Relaxed structures from a DFT study of interstitial Li at the prismatic stacking fault on (11-20) in AlN (P63mc)

They can include metastable forms and reference structures, such as a clean host or a free molecule. Learned potentials proposed many of the starting structures, and made any amorphous part.

A guest at one site (Al120LiN120, charge +1), relaxed in r2SCAN:
241
Lattice="9.9579 0 0 0 10.7633 0 -2.4895 0 23.4933" pbc="T T T"
Al 0.012 0.897 0.715
N 3.091 0.897 0.718
Al 4.991 0.897 0.713
N 8.07 0.897 0.717
N 0.602 4.485 0.718
Al 2.501 4.485 0.716
N 5.58 4.485 0.717
Al 7.48 4.485 0.715
Al 0.012 6.278 0.715
N 3.091 6.279 0.718
Al 4.991 6.279 0.714
N 8.07 6.279 0.717
N 0.602 9.867 0.718
Al 2.501 9.867 0.715
N 5.58 9.867 0.716
Al 7.48 9.867 0.715
N 0.601 1.794 2.272
Al 2.5 1.794 2.268
N 5.58 1.794 2.27
Al 7.48 1.794 2.266
Al 0.011 3.587 2.268
N 3.09 3.588 2.274
Al 4.99 3.587 2.266
N 8.069 3.588 2.271
N 0.601 7.175 2.272
Al 2.5 7.176 2.267
N 5.58 7.175 2.271
Al 7.48 7.176 2.266
Al 0.011 8.969 2.266
N 3.09 8.97 2.272
Al 4.99 8.969 2.265
N 8.069 8.969 2.27
Al 0.01 0.895 3.819
N 3.089 0.898 3.828
Al 4.989 0.895 3.815
N 8.068 0.897 3.824
N 0.6 4.483 3.827
Al 2.499 4.486 3.821
N 5.578 4.483 3.825
Al 7.479 4.486 3.818
Al 0.009 6.277 3.819
N 3.089 6.279 3.827
Al 4.989 6.277 3.817
N 8.068 6.279 3.824
N 0.599 9.865 3.825
Al 2.499 9.867 3.818
N 5.578 9.865 3.824
Al 7.478 9.867 3.817
N 0.598 1.791 5.382
Al 2.496 1.797 5.373
N 5.577 1.79 5.376
Al 7.478 1.795 5.368
Al 0.008 3.585 5.372
N 3.088 3.59 5.387
Al 4.988 3.583 5.367
N 8.066 3.59 5.38
N 0.597 7.172 5.381
Al 2.496 7.178 5.371
N 5.576 7.171 5.379
Al 7.477 7.177 5.369
Al 0.007 8.966 5.37
N 3.087 8.972 5.381
Al 4.988 8.965 5.368
N 8.065 8.971 5.379
Al 0.004 0.887 6.922
N 3.083 0.91 6.942
Al 4.982 0.884 6.909
N 8.065 0.904 6.93
N 0.596 4.473 6.939
Al 2.493 4.493 6.925
N 5.574 4.475 6.931
Al 7.475 4.495 6.919
Al 0.004 6.268 6.922
N 3.081 6.286 6.939
Al 4.98 6.266 6.915
N 8.064 6.284 6.93
N 0.596 9.86 6.931
Al 2.492 9.88 6.917
N 5.574 9.856 6.933
Al 7.475 9.875 6.92
N 0.598 1.785 8.493
Al 2.484 1.812 8.487
N 5.579 1.777 8.474
Al 7.476 1.811 8.475
Al -0.011 3.566 8.482
N 3.097 3.598 8.517
Al 5 3.571 8.471
N 8.055 3.596 8.487
N 0.598 7.171 8.482
Al 2.487 7.217 8.475
N 5.578 7.152 8.475
Al 7.471 7.193 8.475
Al 4.986 8.929 8.47
Al 0.002 8.951 8.477
N 3.095 8.993 8.48
N 8.069 8.973 8.478
Al 5.046 0.793 9.946
Al -0.005 0.887 10.007
N 8.057 0.949 10.002
N 0.576 4.44 10.001
N 5.557 4.395 10.045
Al 7.471 4.485 10.015
Al 2.443 4.581 9.956
Al -0.01 6.292 10.005
Al 4.981 6.282 10
N 8.056 6.345 10.007
N 3.084 6.376 10.015
N 0.602 9.804 10.008
N 5.588 9.754 10.015
Al 7.49 9.848 10.008
Al 2.494 9.861 10.003
N 3.119 0.999 10.054
Li 3.834 2.691 10.91
N 0.576 0.943 11.818
Al 7.471 0.898 11.805
N 5.557 0.988 11.775
N 3.119 4.384 11.766
N 8.057 4.433 11.817
Al -0.005 4.496 11.813
N 0.602 6.342 11.812
Al 2.494 6.285 11.817
Al 7.49 6.298 11.812
N 5.588 6.392 11.804
N 3.085 9.77 11.805
N 8.057 9.802 11.813
Al -0.009 9.855 11.815
Al 4.981 9.864 11.82
Al 2.443 0.802 11.864
Al 5.046 4.59 11.874
Al -0.011 1.817 13.338
N 3.097 1.785 13.303
Al 5 1.812 13.349
N 8.055 1.787 13.333
N 0.598 3.598 13.327
Al 2.484 3.571 13.333
N 5.579 3.606 13.346
Al 7.476 3.572 13.345
Al 0.002 7.195 13.343
N 3.095 7.153 13.34
Al 4.986 7.217 13.35
N 8.069 7.173 13.342
Al 2.487 8.93 13.344
N 0.598 8.975 13.338
N 5.578 8.995 13.344
Al 7.471 8.953 13.345
N 0.596 0.91 14.881
Al 2.493 0.89 14.895
N 5.574 0.908 14.888
Al 7.475 0.888 14.9
Al 0.004 4.496 14.897
N 3.083 4.473 14.877
Al 4.982 4.499 14.911
N 8.065 4.479 14.89
N 0.596 6.286 14.889
Al 2.492 6.266 14.903
N 5.574 6.29 14.886
Al 7.475 6.271 14.9
Al 0.004 9.878 14.898
N 3.081 9.86 14.88
Al 4.98 9.881 14.905
N 8.064 9.863 14.89
Al 0.008 1.798 16.448
N 3.088 1.793 16.432
N 8.066 1.793 16.439
N 0.598 3.592 16.438
Al 2.496 3.586 16.447
N 5.577 3.593 16.444
Al 0.007 7.18 16.45
N 3.087 7.174 16.439
N 8.065 7.175 16.441
N 0.597 8.974 16.439
Al 2.496 8.969 16.448
N 5.576 8.975 16.441
Al 4.988 1.8 16.452
Al 7.478 3.587 16.451
Al 4.988 7.181 16.451
Al 7.477 8.969 16.451
N 0.6 0.9 17.993
Al 2.499 0.897 17.999
N 5.578 0.9 17.995
Al 7.479 0.897 18.002
N -1.89 4.486 17.996
Al 0.01 4.488 18.001
N 3.088 4.485 17.991
Al 4.989 4.488 18.005
N 0.599 6.281 17.995
Al 2.499 6.279 18.001
N 5.578 6.281 17.996
Al 7.478 6.279 18.002
N -1.89 9.867 17.996
Al 0.009 9.869 18.001
N 3.089 9.867 17.993
Al 4.989 9.869 18.003
N -1.889 1.795 19.549
N 3.09 1.795 19.546
N 0.601 3.589 19.548
N 5.58 3.589 19.55
N -1.889 7.177 19.55
N 3.09 7.177 19.548
N 0.601 8.971 19.548
N 5.58 8.971 19.549
Al 0.011 1.796 19.553
Al 4.99 1.796 19.554
Al 2.5 3.589 19.552
Al 7.48 3.589 19.554
Al 0.011 7.177 19.554
Al 4.99 7.178 19.554
Al 2.5 8.97 19.552
Al 7.48 8.97 19.554
N 0.602 0.898 21.102
Al 2.501 0.898 21.103
N 5.58 0.898 21.102
Al 7.48 0.898 21.105
N -1.888 4.486 21.104
Al 0.012 4.486 21.105
N 3.091 4.486 21.102
Al 4.991 4.486 21.106
N 0.601 6.279 21.103
Al 2.501 6.279 21.105
N 5.58 6.279 21.103
Al 7.48 6.279 21.106
N -1.888 9.868 21.103
Al 0.012 9.868 21.105
N 3.091 9.868 21.102
Al 4.991 9.868 21.105
N -1.888 1.795 22.657
Al 0.012 1.795 22.657
N 3.091 1.795 22.655
Al 4.991 1.795 22.656
N 0.602 3.588 22.657
Al 2.501 3.588 22.656
N 5.581 3.588 22.657
Al 7.481 3.588 22.657
N -1.888 7.176 22.657
Al 0.012 7.176 22.657
N 3.091 7.176 22.656
Al 4.991 7.177 22.657
N 0.602 8.97 22.656
Al 2.501 8.97 22.656
N 5.581 8.97 22.656
Al 7.481 8.97 22.657

A guest at one site (Al120LiN120, charge +1), relaxed in r2SCAN:
241
Lattice="9.9579 0 0 0 10.7633 0 -2.4895 0 23.4933" pbc="T T T"
Al -0.011 0.891 0.736
N 3.08 0.89 0.735
Al 4.98 0.895 0.727
N 8.051 0.898 0.718
N 0.599 4.48 0.71
Al 2.499 4.482 0.717
Al 7.498 4.497 0.747
Al 0.013 6.283 0.724
N 3.087 6.276 0.712
Al 4.985 6.295 0.742
N 8.073 6.284 0.723
N 0.594 9.868 0.72
Al 2.492 9.859 0.734
N 5.572 9.867 0.714
Al 7.473 9.863 0.726
N 5.597 4.511 0.77
N 0.596 1.792 2.272
Al 2.494 1.793 2.293
N 5.574 1.797 2.27
Al 7.475 1.796 2.283
Al 0.014 3.587 2.282
N 3.088 3.587 2.265
Al 4.987 3.588 2.306
N 8.074 3.587 2.28
N 0.601 7.175 2.272
Al 2.499 7.173 2.281
N 5.58 7.184 2.28
Al 7.481 7.18 2.284
Al 0.008 8.968 2.281
N 3.089 8.966 2.274
Al 4.988 8.974 2.284
N 8.067 8.973 2.273
Al 0.009 0.895 3.835
N 3.091 0.897 3.83
Al 4.99 0.897 3.836
N 8.068 0.899 3.826
N 0.603 4.485 3.825
Al 2.501 4.488 3.832
N 5.582 4.487 3.837
Al 7.483 4.488 3.839
Al 0.012 6.278 3.833
N 3.093 6.279 3.825
Al 4.992 6.281 3.838
N 8.071 6.281 3.827
N 0.601 9.866 3.825
Al 2.5 9.866 3.835
N 5.58 9.87 3.827
Al 7.48 9.869 3.834
N 0.603 1.792 5.38
Al 2.502 1.797 5.388
N 5.582 1.794 5.381
Al 7.482 1.798 5.386
Al 0.014 3.586 5.385
N 3.092 3.591 5.379
Al 4.992 3.586 5.392
N 8.073 3.591 5.383
N 0.604 7.174 5.38
Al 2.503 7.179 5.384
N 5.583 7.176 5.383
Al 7.483 7.18 5.386
Al 0.013 8.967 5.385
N 3.093 8.972 5.381
Al 4.992 8.969 5.386
N 8.071 8.973 5.381
Al 0.013 0.887 6.934
N 3.094 0.905 6.934
Al 4.992 0.888 6.934
N 8.073 0.906 6.933
N 0.605 4.478 6.932
Al 2.502 4.496 6.933
N 5.584 4.479 6.936
Al 7.482 4.496 6.936
Al 0.013 6.269 6.933
N 3.094 6.287 6.932
Al 4.992 6.27 6.935
N 8.073 6.287 6.933
N 0.604 9.86 6.932
Al 2.502 9.877 6.934
N 5.583 9.861 6.933
Al 7.481 9.878 6.934
N 0.613 1.786 8.482
Al 2.505 1.817 8.49
N 5.592 1.787 8.483
Al 7.484 1.817 8.49
Al 0.015 3.567 8.49
N 3.102 3.597 8.481
Al 4.994 3.567 8.492
N 8.082 3.597 8.483
N 0.613 7.168 8.482
Al 2.505 7.199 8.489
N 5.592 7.169 8.483
Al 7.484 7.199 8.49
Al 0.015 8.948 8.49
Al 4.994 8.949 8.49
N 3.102 8.979 8.482
N 8.081 8.979 8.482
Al 0.022 0.895 10.006
Al 5.001 0.895 10.007
N 3.105 0.961 10.009
N 8.084 0.96 10.009
N 0.616 4.423 10.009
N 5.596 4.424 10.009
Al 2.512 4.489 10.005
Al 7.491 4.489 10.008
Al 0.022 6.277 10.007
N 3.106 6.343 10.007
Al 5.002 6.277 10.007
N 8.085 6.343 10.009
N 0.616 9.804 10.009
N 5.595 9.805 10.009
Al 2.512 9.87 10.007
Al 7.491 9.87 10.007
Al 2.511 0.895 11.809
Al 7.49 0.895 11.809
N 0.616 0.961 11.811
N 5.594 0.96 11.812
N 3.105 4.423 11.808
N 8.085 4.424 11.813
Al 0.022 4.489 11.81
Al 5.001 4.489 11.808
N 0.616 6.342 11.812
Al 2.512 6.277 11.807
N 5.595 6.342 11.812
Al 7.491 6.277 11.81
N 3.105 9.806 11.812
N 8.084 9.805 11.812
Al 0.022 9.87 11.809
Al 5.001 9.87 11.809
Al 0.012 1.816 13.324
N 3.1 1.787 13.338
Al 4.992 1.817 13.326
N 8.079 1.786 13.339
N 0.611 3.597 13.34
Al 2.502 3.567 13.32
N 5.591 3.597 13.336
Al 7.483 3.567 13.327
Al 0.014 7.198 13.327
N 3.101 7.17 13.336
Al 4.993 7.199 13.326
N 8.08 7.167 13.34
Al 2.503 8.949 13.326
Al 7.482 8.948 13.327
N 0.611 8.978 13.338
N 5.59 8.98 13.339
N 0.601 0.904 14.885
Al 2.499 0.888 14.882
N 5.578 0.906 14.888
Al 7.476 0.886 14.882
Al 0.01 4.497 14.885
N 3.093 4.48 14.877
Al 4.992 4.497 14.878
N 8.072 4.478 14.89
N 0.603 6.286 14.889
Al 2.501 6.272 14.879
N 5.581 6.288 14.888
Al 7.479 6.269 14.885
Al 0.009 9.875 14.882
N 3.09 9.862 14.888
Al 4.989 9.878 14.883
N 8.069 9.859 14.889
Al 0.005 1.795 16.422
N 3.085 1.794 16.444
Al 4.986 1.798 16.432
N 8.064 1.79 16.441
N 0.599 3.59 16.449
Al 2.498 3.586 16.409
N 5.585 3.589 16.434
Al 7.483 3.584 16.433
Al 0.01 7.175 16.434
N 3.091 7.182 16.434
Al 4.992 7.182 16.431
N 8.07 7.172 16.442
N 0.599 8.969 16.439
Al 2.499 8.972 16.431
N 5.577 8.975 16.44
Al 7.477 8.966 16.434
N 3.108 4.51 17.945
N 0.59 0.891 17.98
Al 2.49 0.894 17.988
N 5.561 0.899 17.997
Al 7.457 0.89 17.979
N -1.89 4.479 18.005
Al 0.009 4.483 17.998
Al 5.009 4.498 17.968
N 0.597 6.277 18.002
Al 2.496 6.294 17.973
N 5.584 6.285 17.993
Al 7.482 6.282 17.991
N -1.896 9.867 17.995
Al 0.003 9.86 17.981
N 3.083 9.866 18.001
Al 4.984 9.864 17.989
N -1.923 1.792 19.547
Al -0.051 1.762 19.489
Al 4.979 1.792 19.544
Al 2.574 3.637 19.457
N 5.551 3.591 19.544
Al 7.452 3.591 19.543
Al 0.002 7.189 19.544
N 3.083 7.159 19.545
Al 4.986 7.173 19.542
Al 2.495 8.948 19.535
N 5.579 8.965 19.545
Al 7.477 8.971 19.544
N 3.062 1.803 19.569
N 0.618 3.572 19.581
N -1.894 7.177 19.552
N 0.596 8.982 19.551
Al 2.574 0.793 21.104
N 0.617 0.934 21.104
N 5.55 0.891 21.104
Al 7.451 0.893 21.104
Li 1.393 2.692 21.104
N -1.923 4.489 21.104
N 3.062 4.459 21.104
Al 4.979 4.486 21.104
Al -0.051 4.553 21.104
N 0.59 6.3 21.104
Al 2.49 6.277 21.104
N 5.56 6.278 21.104
Al 7.457 6.294 21.104
N 3.105 9.806 21.104
Al 5.005 9.84 21.104
N -1.893 9.876 21.104
Al 0.006 9.877 21.104
N 3.062 1.803 22.639
N 0.618 3.572 22.628
N -1.923 1.792 22.661
Al -0.051 1.762 22.719
Al 4.979 1.792 22.664
N 5.551 3.591 22.664
Al 7.452 3.591 22.665
N -1.894 7.178 22.656
Al 0.002 7.189 22.664
N 3.083 7.159 22.663
Al 4.986 7.172 22.667
Al 2.495 8.949 22.673
N 0.596 8.982 22.657
N 5.579 8.965 22.663
Al 7.477 8.971 22.665
Al 2.574 3.638 22.751

A guest at one site (Al120LiN120, charge +1), relaxed in r2SCAN:
241
Lattice="9.9579 0 0 0 10.7633 0 -2.4895 0 23.4933" pbc="T T T"
Al 0.008 0.9 0.725
N 3.085 0.91 0.717
Al 4.984 0.877 0.733
N 8.068 0.893 0.723
N 0.566 4.484 0.721
N 5.551 4.494 0.699
Al 7.468 4.483 0.724
Al -0.016 6.283 0.725
N 3.107 6.264 0.687
N 8.04 6.283 0.724
N 0.595 9.869 0.716
Al 2.492 9.881 0.724
N 5.572 9.851 0.723
Al 7.475 9.864 0.727
Al 2.438 4.453 0.779
Al 5.063 6.329 0.811
N 0.594 1.796 2.274
Al 2.492 1.787 2.287
N 5.572 1.795 2.268
Al 7.473 1.791 2.279
Al -0.012 3.582 2.289
N 3.079 3.582 2.288
Al 4.979 3.587 2.28
N 8.05 3.59 2.272
N 0.599 7.172 2.264
Al 2.498 7.174 2.27
N 5.597 7.202 2.324
Al 7.498 7.189 2.301
Al 0.013 8.974 2.277
N 3.086 8.967 2.266
Al 4.985 8.987 2.295
N 8.073 8.976 2.276
Al 0.008 0.896 3.835
N 3.088 0.895 3.827
Al 4.988 0.902 3.837
N 8.067 0.902 3.826
N 0.596 4.483 3.825
Al 2.494 4.485 3.846
N 5.574 4.487 3.822
Al 7.475 4.488 3.837
Al 0.014 6.277 3.835
N 3.088 6.28 3.818
N 8.074 6.279 3.833
N 0.601 9.866 3.825
Al 2.499 9.865 3.835
N 5.58 9.875 3.833
Al 7.481 9.873 3.837
Al 4.987 6.279 3.859
N 0.6 1.792 5.38
Al 2.5 1.796 5.388
N 5.579 1.796 5.382
Al 7.479 1.799 5.387
Al 0.009 3.585 5.389
N 3.09 3.591 5.384
Al 4.99 3.587 5.389
N 8.067 3.593 5.381
N 0.603 7.174 5.379
Al 2.501 7.181 5.385
N 5.582 7.177 5.392
Al 7.483 7.181 5.392
Al 0.012 8.968 5.386
N 3.093 8.972 5.38
Al 4.992 8.971 5.391
N 8.07 8.974 5.382
Al 0.011 0.888 6.936
N 3.092 0.905 6.933
Al 4.99 0.89 6.937
N 8.071 0.907 6.933
N 0.602 4.478 6.933
Al 2.5 4.496 6.938
N 5.582 4.48 6.933
Al 7.48 4.497 6.937
Al 0.012 6.27 6.936
N 3.092 6.287 6.931
Al 4.99 6.271 6.943
N 8.073 6.288 6.936
N 0.603 9.86 6.932
Al 2.501 9.878 6.935
N 5.582 9.862 6.936
Al 7.481 9.879 6.937
N 0.612 1.787 8.482
Al 2.503 1.817 8.492
N 5.591 1.788 8.483
Al 7.483 1.818 8.493
Al 0.014 3.567 8.493
N 3.102 3.597 8.483
Al 4.993 3.567 8.493
N 8.08 3.598 8.483
N 0.612 7.169 8.482
Al 2.503 7.199 8.492
N 5.591 7.17 8.486
Al 7.483 7.2 8.494
Al 0.015 8.949 8.492
N 3.102 8.979 8.482
Al 4.993 8.95 8.494
N 8.081 8.98 8.483
Al 0.022 0.895 10.01
Al 5.001 0.896 10.01
N 3.105 0.961 10.009
N 8.084 0.961 10.01
N 0.616 4.423 10.009
N 5.595 4.424 10.01
Al 2.511 4.488 10.01
Al 7.49 4.489 10.01
Al 0.022 6.277 10.01
N 3.105 6.342 10.008
Al 5.001 6.277 10.011
N 8.085 6.343 10.01
N 0.616 9.805 10.009
N 5.595 9.806 10.01
Al 2.512 9.871 10.009
Al 7.491 9.871 10.01
Al 2.511 0.896 11.811
Al 7.49 0.896 11.812
N 0.616 0.961 11.812
N 5.595 0.962 11.812
N 3.105 4.424 11.812
N 8.084 4.424 11.813
Al 0.022 4.489 11.811
Al 5.001 4.489 11.812
N 0.615 6.343 11.812
Al 2.511 6.278 11.81
N 5.595 6.343 11.812
Al 7.491 6.277 11.812
N 3.105 9.806 11.811
N 8.084 9.806 11.813
Al 0.022 9.871 11.812
Al 5.001 9.872 11.812
Al 0.014 1.817 13.329
N 3.101 1.788 13.339
Al 4.993 1.818 13.329
N 8.08 1.787 13.34
N 0.612 3.598 13.338
Al 2.504 3.567 13.328
N 5.591 3.598 13.339
Al 7.482 3.567 13.329
Al 0.014 7.199 13.329
N 3.102 7.17 13.335
Al 4.994 7.2 13.328
N 8.081 7.169 13.34
Al 2.504 8.95 13.328
Al 7.483 8.949 13.33
N 0.612 8.979 13.339
N 5.591 8.98 13.339
N 0.603 0.905 14.888
Al 2.501 0.89 14.885
N 5.582 0.907 14.889
Al 7.48 0.888 14.886
Al 0.011 4.496 14.883
N 3.092 4.48 14.888
Al 4.991 4.497 14.885
N 8.071 4.478 14.889
N 0.603 6.287 14.89
Al 2.501 6.271 14.878
N 5.583 6.288 14.886
Al 7.481 6.27 14.886
Al 0.012 9.877 14.886
N 3.093 9.862 14.886
Al 4.991 9.879 14.885
N 8.072 9.86 14.89
Al 0.01 1.796 16.434
N 3.09 1.796 16.44
Al 4.99 1.799 16.435
N 8.069 1.792 16.441
N 0.601 3.591 16.437
Al 2.5 3.587 16.433
N 5.578 3.593 16.441
Al 7.478 3.585 16.433
Al 0.012 7.181 16.436
N 3.092 7.177 16.429
Al 4.993 7.181 16.429
N 8.072 7.174 16.442
N 0.603 8.972 16.442
Al 2.503 8.971 16.43
N 5.581 8.974 16.44
Al 7.481 8.968 16.436
N 0.599 0.895 17.994
Al 2.498 0.902 17.984
N 5.577 0.902 17.995
Al 7.476 0.896 17.987
N -1.894 4.483 17.996
Al 0.004 4.485 17.975
N 3.084 4.487 17.999
Al 4.985 4.488 17.985
N 0.599 6.28 18.004
Al 2.497 6.279 17.962
N 5.584 6.279 17.989
Al 7.482 6.277 17.986
N -1.888 9.866 17.997
Al 0.009 9.865 17.987
N 3.09 9.875 17.989
Al 4.991 9.873 17.985
N -1.896 1.796 19.548
Al 0.002 1.787 19.534
Al 4.984 1.791 19.543
N 0.59 3.582 19.533
Al 2.49 3.587 19.541
N 5.561 3.59 19.55
Al 7.457 3.582 19.532
N 3.108 7.202 19.498
Al 5.008 7.189 19.521
Al 2.496 8.986 19.527
N 5.584 8.976 19.546
Al 7.482 8.974 19.544
N 3.083 1.795 19.554
N -1.89 7.172 19.558
Al 0.009 7.174 19.551
N 0.597 8.967 19.556
Al -0.051 4.453 21.043
Al 2.574 6.329 21.011
N 0.596 0.91 21.105
Al 2.494 0.877 21.088
N 5.579 0.893 21.099
Al 7.477 0.9 21.097
N -1.923 4.484 21.1
N 3.062 4.494 21.122
Al 4.979 4.483 21.098
N 0.618 6.264 21.134
N 5.551 6.283 21.098
Al 7.452 6.283 21.097
N -1.895 9.869 21.106
Al 0.002 9.881 21.097
N 3.083 9.851 21.099
Al 4.985 9.864 21.095
N 3.104 1.734 22.657
N -1.894 1.804 22.657
Al 0.006 1.805 22.657
Al 5.005 1.768 22.657
Al 2.573 3.485 22.657
N 0.617 3.625 22.657
N 5.55 3.582 22.657
Al 7.451 3.585 22.657
Li 1.393 5.384 22.658
N -1.923 7.181 22.657
Al -0.052 7.244 22.657
N 3.062 7.151 22.657
Al 4.979 7.178 22.657
N 0.59 8.991 22.657
Al 2.49 8.968 22.657
N 5.56 8.969 22.657
Al 7.457 8.985 22.657

A guest at one site (Al120LiN120, charge +1), relaxed in r2SCAN:
241
Lattice="9.9579 0 0 0 10.7633 0 -2.4895 0 23.4933" pbc="T T T"
Al 0.015 0.893 0.721
N 3.095 0.893 0.722
Al 4.995 0.893 0.724
N 8.074 0.894 0.718
N 0.605 4.483 0.719
Al 2.505 4.482 0.723
N 5.584 4.482 0.719
Al 7.483 4.483 0.722
Al 0.015 6.276 0.722
N 3.095 6.275 0.718
Al 4.994 6.275 0.722
N 8.073 6.276 0.718
N 0.605 9.864 0.717
Al 2.505 9.863 0.723
N 5.584 9.864 0.719
Al 7.484 9.864 0.722
N 0.606 1.791 2.27
Al 2.505 1.791 2.275
N 5.585 1.791 2.273
Al 7.484 1.792 2.273
Al 0.016 3.584 2.273
N 3.095 3.584 2.272
Al 4.995 3.584 2.273
N 8.074 3.585 2.271
N 0.606 7.173 2.271
Al 2.505 7.173 2.273
N 5.585 7.173 2.271
Al 7.484 7.173 2.272
Al 0.016 8.966 2.271
N 3.096 8.965 2.272
Al 4.995 8.966 2.273
N 8.074 8.966 2.271
Al 0.016 0.892 3.821
N 3.096 0.894 3.825
Al 4.995 0.893 3.824
N 8.074 0.894 3.825
N 0.606 4.481 3.824
Al 2.505 4.483 3.824
N 5.585 4.481 3.825
Al 7.484 4.483 3.823
Al 0.016 6.274 3.823
N 3.095 6.276 3.824
Al 4.995 6.274 3.823
N 8.074 6.276 3.824
N 0.606 9.863 3.823
Al 2.506 9.864 3.823
N 5.585 9.863 3.825
Al 7.484 9.865 3.823
N 0.606 1.788 5.375
Al 2.506 1.793 5.374
N 5.585 1.789 5.379
Al 7.484 1.794 5.375
Al 0.016 3.581 5.374
N 3.095 3.587 5.379
Al 4.994 3.582 5.375
N 8.074 3.587 5.378
N 0.605 7.169 5.378
Al 2.505 7.175 5.374
N 5.584 7.17 5.378
Al 7.484 7.176 5.373
Al 0.016 8.963 5.371
N 3.095 8.968 5.378
Al 4.995 8.964 5.375
N 8.074 8.969 5.378
Al 0.014 0.883 6.916
N 3.095 0.901 6.929
Al 4.993 0.884 6.923
N 8.074 0.903 6.933
N 0.603 4.472 6.931
Al 2.501 4.491 6.922
N 5.582 4.474 6.932
Al 7.48 4.492 6.92
Al 0.012 6.263 6.92
N 3.093 6.282 6.93
Al 4.991 6.266 6.922
N 8.071 6.284 6.93
N 0.605 9.855 6.927
Al 2.504 9.873 6.921
N 5.584 9.857 6.931
Al 7.482 9.875 6.922
N 0.614 1.782 8.472
Al 2.506 1.812 8.477
N 5.593 1.784 8.481
Al 7.483 1.815 8.482
Al 0.012 3.563 8.481
N 3.097 3.594 8.482
Al 4.989 3.563 8.48
N 8.078 3.595 8.479
N 0.61 7.159 8.477
Al 2.502 7.193 8.478
N 5.589 7.166 8.479
Al 7.48 7.198 8.477
Al 0.012 8.937 8.47
Al 4.995 8.946 8.48
N 3.103 8.972 8.476
N 8.079 8.978 8.48
Al 0.02 0.875 9.972
Al 5.006 0.89 9.998
N 3.112 0.952 9.998
N 8.084 0.961 10.015
N 0.604 4.418 10.011
N 5.582 4.422 10.007
Al 2.5 4.487 9.997
Al 7.478 4.494 9.987
Al 0.015 6.274 9.996
N 3.096 6.34 10.008
Al 4.992 6.278 9.996
N 8.077 6.345 10.004
N 0.613 9.786 9.995
N 5.595 9.801 10.01
Al 2.512 9.86 9.993
Al 7.489 9.868 10.001
N 0.639 0.938 11.763
Al 2.533 0.883 11.787
Al 7.491 0.893 11.814
N 5.596 0.961 11.819
N 3.081 4.421 11.812
N 8.071 4.424 11.795
Al 0.008 4.491 11.804
Al 4.972 4.493 11.796
N 0.604 6.341 11.814
Al 2.501 6.279 11.804
N 5.584 6.339 11.809
Al 7.478 6.281 11.795
N 3.106 9.799 11.807
N 8.082 9.806 11.819
Al 0.02 9.852 11.786
Al 5.001 9.862 11.805
Al 0.081 1.771 13.244
N 3.075 1.782 13.335
Al 4.967 1.81 13.327
Al 2.49 3.568 13.33
N 5.553 3.597 13.335
Al 7.417 3.592 13.272
Al 0.006 7.217 13.318
N 3.097 7.17 13.334
Al 4.988 7.194 13.327
N 8.073 7.153 13.339
Al 7.473 8.934 13.327
N 0.604 8.993 13.334
Al 2.498 8.951 13.325
N 5.584 8.975 13.341
N 8.095 1.8 13.37
N 0.581 3.589 13.357
Al 7.418 0.818 14.895
N 0.573 0.931 14.891
Al 2.49 0.885 14.892
N 5.548 0.899 14.891
Li -1.097 2.686 14.902
N 8.085 4.439 14.891
N 3.061 4.482 14.891
Al 4.961 4.497 14.892
Al 0.08 4.596 14.893
N 0.615 6.345 14.89
Al 2.515 6.295 14.892
N 5.575 6.276 14.89
Al 7.473 6.257 14.891
N 8.06 9.836 14.89
Al 0.001 9.877 14.891
N 3.072 9.859 14.89
Al 4.967 9.86 14.892
N 3.062 1.787 16.449
N 8.087 1.805 16.415
N 0.572 3.579 16.424
N 5.545 3.591 16.446
N 3.09 7.177 16.447
N 8.065 7.159 16.441
N 0.595 8.988 16.447
N 5.575 8.969 16.44
Al 0.088 1.744 16.539
Al 4.964 1.791 16.452
Al 2.49 3.587 16.45
Al 7.416 3.617 16.507
Al 0.006 7.198 16.459
Al 4.988 7.175 16.45
Al 2.497 8.969 16.452
Al 7.472 8.952 16.45
Al 2.52 0.882 18.027
N 5.579 0.901 17.99
Al 7.478 0.897 17.998
N -1.899 4.49 18.015
Al 0.001 4.486 18.007
N 3.072 4.481 17.998
Al 4.967 4.49 18.016
N 0.594 6.278 17.993
Al 2.495 6.28 18.005
N 5.573 6.277 17.999
Al 7.471 6.284 18.013
Al 0.007 9.849 18.021
N -1.892 9.867 17.992
N 3.095 9.858 18.002
Al 4.993 9.861 18.003
N 0.62 0.87 18.051
N -1.89 1.793 19.544
N 0.596 3.583 19.548
Al 0.009 1.792 19.586
N 3.096 1.793 19.56
Al 4.994 1.794 19.562
Al 2.497 3.584 19.563
N 5.575 3.588 19.551
Al 7.473 3.587 19.573
N -1.89 7.177 19.553
Al 0.01 7.169 19.563
N 3.088 7.171 19.552
Al 4.988 7.175 19.561
N 0.602 8.959 19.559
Al 2.503 8.963 19.563
N 5.581 8.968 19.551
Al 7.478 8.97 19.561
N 0.604 0.892 21.117
Al 2.504 0.893 21.119
N 5.583 0.895 21.104
Al 7.481 0.893 21.112
N -1.888 4.484 21.109
Al 0.011 4.482 21.115
N 3.089 4.482 21.106
Al 4.989 4.484 21.115
N 0.601 6.273 21.106
Al 2.501 6.275 21.113
N 5.58 6.276 21.105
Al 7.479 6.278 21.114
N -1.885 9.866 21.104
Al 0.014 9.861 21.117
N 3.092 9.863 21.106
Al 4.992 9.864 21.112
N -1.886 1.792 22.657
Al 0.014 1.791 22.672
N 3.095 1.792 22.662
Al 4.994 1.792 22.665
N 0.604 3.584 22.659
Al 2.503 3.584 22.666
N 5.582 3.585 22.658
Al 7.481 3.585 22.667
N -1.886 7.174 22.658
Al 0.014 7.172 22.665
N 3.093 7.173 22.658
Al 4.993 7.174 22.664
N 0.605 8.964 22.661
Al 2.504 8.965 22.665
N 5.583 8.967 22.657
Al 7.483 8.967 22.664
